Relaxed structures from a DFT study of the aqueous cleavage of the Si-O bond of Si(OH)3-OSiH3 (a cluster model of SiO2) by HF; 6 further explicit waters

They can include metastable forms and fragments. Learned potentials proposed many of the starting structures.

The reactants' complex (1 F, 19 H, 10 O and 2 Si atoms, singlet), relaxed in B3LYP-D4 in a continuum of water:
32
pbc="F F F"
O 0.972 0.391 -0.791
Si 1.157 0.602 0.824
O -0.116 1.434 1.435
O 1.3 -0.81 1.616
O 2.559 1.382 1.089
Si 3.728 2.39 0.525
F -1.212 1.167 -1.898
O -1.28 3.186 -0.201
O 1.184 -2.122 -1.874
O -1.273 -2.775 -1.037
O -2.373 -0.191 1.667
O -2.602 -0.53 -0.876
O -0.83 -2.488 1.653
H 0.138 0.712 -1.244
H -0.506 2.173 0.885
H 0.538 -1.442 1.635
H 4.974 2.118 1.278
H 3.318 3.8 0.735
H 3.955 2.154 -0.922
H -2.012 0.218 -1.344
H -1.312 2.532 -0.945
H -0.715 3.908 -0.516
H 1.192 -1.198 -1.525
H 1.3 -2.032 -2.833
H -0.372 -2.606 -1.434
H -1.649 -3.535 -1.507
H -1.941 -1.054 1.861
H -1.63 0.453 1.71
H -2.128 -1.415 -1.01
H -2.566 -0.356 0.137
H -1.009 -2.77 0.723
H -0.789 -3.297 2.185

The products' complex (1 F, 19 H, 10 O and 2 Si atoms, singlet), relaxed in B3LYP-D4 in a continuum of water:
32
pbc="F F F"
O 1.61 -0.937 -0.668
Si 1.92 0.582 -1.165
O 2.69 1.515 -0.102
O 0.582 1.337 -1.708
O -0.439 -1.183 0.958
Si -0.577 -1.726 2.516
F 2.931 0.394 -2.406
O -0.441 2.044 2.665
O -1.142 -0.335 -2.922
O 0.431 -2.526 -2.677
O -2.453 -0.339 -0.539
O 2.147 1.312 2.453
O -1.407 2.185 0.13
H 0.865 -1.064 -0.011
H 2.489 1.427 0.881
H -0.064 0.792 -2.235
H 0.734 -1.495 3.164
H -1.648 -0.989 3.23
H -0.891 -3.178 2.546
H 1.048 -2.723 -3.398
H -0.806 2.115 1.744
H -0.532 2.931 3.043
H -1.51 -0.166 -3.803
H -0.624 -1.18 -2.985
H 0.975 -2.091 -1.985
H 2.209 0.397 2.767
H -3.319 -0.776 -0.526
H -2.124 -0.389 -1.471
H -0.65 2.046 -0.477
H 1.191 1.566 2.566
H -1.249 -0.926 0.43
H -1.947 1.38 -0.014

An intermediate (1 F, 19 H, 10 O and 2 Si atoms, singlet), relaxed in B3LYP-D4 in a continuum of water:
32
pbc="F F F"
O -1.396 1.748 2.703
Si -0.3 1.165 1.575
O 0.36 2.217 0.402
O 0.238 -0.422 1.637
O -1.61 0.772 0.475
Si -3.218 1.072 0.541
F 1.023 1.604 2.619
O 2.38 -1.283 0.254
O 0.557 -2.617 -1.297
O -0.896 -0.359 -1.925
O 3.088 0.348 -1.785
O -1.264 -2.585 0.779
O 0.805 1.5 -2.017
H -0.984 2.095 3.507
H 1.159 2.662 0.723
H -0.391 -1.098 1.291
H -3.885 0.359 1.662
H -3.525 2.522 0.652
H -3.806 0.573 -0.73
H -0.404 -1.201 -1.776
H 1.669 -0.92 0.849
H 3.019 -1.727 0.83
H 1.337 -2.263 -0.804
H 0.889 -3.31 -1.887
H 0.128 0.71 -2.101
H -2.148 -2.398 0.429
H 2.932 -0.232 -0.995
H 3.791 0.963 -1.525
H 0.621 1.852 -1.071
H -0.707 -2.753 -0.014
H -1.202 -0.07 -1.029
H 1.74 1.076 -1.969

An intermediate (1 F, 19 H, 10 O and 2 Si atoms, singlet), relaxed in B3LYP-D4 in a continuum of water:
32
pbc="F F F"
O -0.572 2.786 1.838
Si 0.278 1.431 1.386
O 1.604 1.575 0.371
O -0.307 -0.077 1.712
O -0.804 1.537 -0.186
Si -2.042 2.651 -0.476
F 1.245 1.431 2.78
O 2.284 -0.147 -1.648
O 1.684 -2.685 -0.591
O -0.386 0.013 -2.123
O -2.385 -1.32 0.543
O -0.886 -2.571 -1.366
O 1.394 -2.172 2.105
H -0.35 3.153 2.705
H 2.437 1.641 0.863
H -1.083 -0.439 1.21
H -3.101 2.528 0.544
H -1.511 4.026 -0.555
H -2.578 2.25 -1.797
H -0.676 -0.913 -1.933
H 3.036 0.181 -2.163
H 2.126 0.514 -0.931
H 2.002 -1.836 -0.97
H 1.648 -2.526 0.383
H 0.599 -0.05 -2.166
H 0.06 -2.722 -1.086
H -3.023 -0.754 0.083
H -1.936 -1.833 -0.171
H 2.192 -1.839 2.542
H -1.126 -3.3 -1.957
H -0.617 0.856 -0.977
H 0.794 -1.388 2.033
